Relaxed structures: Ge/Si0.25Ge0.75 on Ge0.90625Sn0.09375(110)

Each layer is strained to the substrate's lattice, and an alloy is one quasirandom cell.

Bulk Si0.25Ge0.75, strained in its (110) plane (24 Ge and 8 Si atoms), relaxed in r2SCAN+rVV10:
32
Lattice="8.1077 0 0 0 11.466 0 0 0 7.8281" pbc="T T T"
Ge 6.078 4.341 0.955
Ge 2.03 4.372 0.977
Si 8.095 5.733 0.969
Si 4.066 5.751 0.994
Ge 2.035 10.038 0.978
Ge 6.072 10.009 0.957
Ge 4.058 11.46 0.97
Ge 8.104 11.456 0.975
Ge 4.06 1.444 2.94
Ge 8.103 1.45 2.945
Ge 6.077 2.872 2.931
Si 4.058 7.124 2.942
Ge 8.104 7.148 2.917
Ge 2.059 8.546 2.932
Ge 2.032 2.892 2.963
Ge 6.049 8.56 2.963
Si 2.058 4.342 4.894
Ge 6.049 4.316 4.914
Ge 0.02 5.698 4.901
Si 4.035 5.721 4.875
Ge 2.031 10.031 4.893
Si 6.075 10 4.914
Ge 4.091 11.432 4.903
Ge 8.071 11.425 4.897
Ge 4.084 1.475 6.847
Ge 8.078 1.479 6.841
Ge 2.036 2.896 6.823
Ge 4.081 7.157 6.841
Si 6.076 8.588 6.824
Si 6.072 2.883 6.853
Ge 8.079 7.18 6.867
Ge 2.03 8.57 6.853

A superlattice of the two layers (112 Ge and 16 Si atoms), relaxed in r2SCAN:
128
Lattice="8.1077 0 0 0 11.466 0 0 0 31.545" pbc="T T T"
Ge 6.079 10.016 0.947
Ge 8.099 -0.001 0.982
Ge 2.026 4.317 0.979
Ge 6.081 4.281 0.973
Ge 4.065 5.726 0.97
Ge 8.095 5.728 0.989
Ge 2.028 10.051 0.995
Ge 4.062 11.461 0.995
Ge 4.056 1.436 2.982
Ge 8.106 1.434 2.977
Ge 2.026 2.86 2.965
Ge 6.081 2.856 2.976
Ge 4.056 7.172 2.963
Ge 8.106 7.17 2.977
Ge 2.026 8.594 2.975
Ge 6.082 8.594 2.96
Ge 2.027 4.303 4.957
Ge 6.081 4.306 4.959
Ge 0.001 5.725 4.965
Ge 4.054 5.726 4.956
Ge 2.027 10.034 4.966
Ge 6.08 10.038 4.953
Ge 0.002 11.456 4.964
Ge 4.052 11.457 4.966
Ge 0 1.438 6.949
Ge 2.028 2.859 6.947
Ge 6.081 2.86 6.946
Ge 4.054 7.169 6.949
Ge 6.081 8.59 6.943
Ge 4.054 1.438 6.95
Ge 0 7.17 6.952
Ge 2.027 8.588 6.951
Ge 2.027 4.305 8.936
Ge 6.081 4.304 8.935
Ge 0 5.725 8.94
Ge 4.055 5.726 8.943
Ge 2.028 10.037 8.934
Ge 6.081 10.036 8.933
Ge 0 11.456 8.934
Ge 4.054 11.456 8.933
Ge 0 1.434 10.921
Ge 4.054 1.434 10.919
Ge 2.028 2.855 10.921
Ge 6.08 2.854 10.918
Ge 0 7.173 10.927
Ge 4.054 7.172 10.936
Ge 2.027 8.594 10.922
Ge 6.081 8.594 10.926
Ge 2.026 4.304 12.906
Ge 6.082 4.303 12.901
Ge 0 5.724 12.911
Ge 4.055 5.723 12.926
Ge 2.027 10.034 12.911
Ge 6.082 10.035 12.92
Ge 0.001 11.462 12.915
Ge 4.054 11.46 12.91
Ge 0.001 1.449 14.901
Ge 4.054 1.453 14.888
Ge 2.028 2.879 14.906
Ge 6.08 2.878 14.898
Ge 0.001 7.148 14.916
Ge 4.054 7.151 14.936
Ge 2.027 8.576 14.889
Ge 6.082 8.577 14.905
Ge 2.031 4.364 16.88
Ge 6.077 4.368 16.865
Si 0 5.73 16.863
Si 4.055 5.752 16.907
Ge 2.035 10.025 16.864
Ge 6.074 10.029 16.888
Ge 0.004 11.449 16.874
Ge 4.051 11.457 16.856
Ge 4.058 1.448 18.825
Ge 8.105 1.457 18.836
Ge 6.077 2.877 18.823
Si 4.056 7.124 18.848
Ge 8.105 7.15 18.807
Ge 2.061 8.543 18.826
Ge 2.033 2.893 18.865
Ge 6.047 8.557 18.87
Si 2.059 4.347 20.791
Ge 6.048 4.318 20.81
Ge 0.02 5.699 20.79
Si 4.035 5.722 20.774
Ge 2.031 10.037 20.782
Si 6.075 10 20.814
Ge 4.093 11.434 20.79
Ge 8.067 11.428 20.787
Ge 4.085 1.477 22.736
Ge 8.077 1.482 22.732
Ge 2.036 2.898 22.716
Si 6.072 2.885 22.747
Ge 4.081 7.16 22.732
Ge 2.03 8.573 22.742
Si 6.075 8.589 22.72
Ge 8.078 7.183 22.755
Ge 6.077 4.346 24.675
Ge 2.03 4.375 24.694
Si 8.095 5.734 24.683
Si 4.065 5.753 24.707
Ge 2.035 10.04 24.698
Ge 6.072 10.01 24.678
Ge 4.059 11.463 24.691
Ge 8.102 11.459 24.695
Si 4.058 7.122 26.649
Ge 8.103 7.146 26.631
Ge 4.06 1.451 26.662
Ge 8.103 1.457 26.665
Ge 2.032 2.898 26.681
Ge 6.077 2.88 26.654
Ge 2.06 8.544 26.652
Ge 6.047 8.556 26.678
Si 2.06 4.346 28.614
Ge 6.047 4.321 28.641
Ge 0.021 5.7 28.616
Si 4.034 5.725 28.577
Ge 2.031 10.036 28.61
Si 6.075 10.003 28.621
Ge 4.092 11.431 28.619
Ge 8.068 11.422 28.61
Ge 2.035 2.88 30.529
Ge 4.081 7.178 30.518
Si 6.075 8.6 30.529
Ge 4.085 1.464 30.571
Ge 8.077 1.472 30.553
Si 6.073 2.867 30.568
Ge 8.078 7.201 30.563
Ge 2.031 8.584 30.577
